Relaxed structures from a DFT study of the gas-phase ligand exchange TiBr4 + BH3 → TiHBr3 + BH2Br

They can include metastable forms and fragments. Learned potentials proposed many of the starting structures.

An intermediate (1 B, 4 Br, 3 H and 1 Ti atoms, singlet), relaxed in ωB97X-D3(BJ):
9
pbc="F F F"
Ti -0.086 0.128 -0.889
Br 0.255 1.833 1.077
Br -2.014 1.157 -1.638
Br -0.334 -2.077 -1.565
Br 1.781 0.857 -2.039
B 0.126 -0.194 1.313
H 1.022 -0.62 0.554
H 0.213 -0.615 2.419
H -0.963 -0.469 0.767
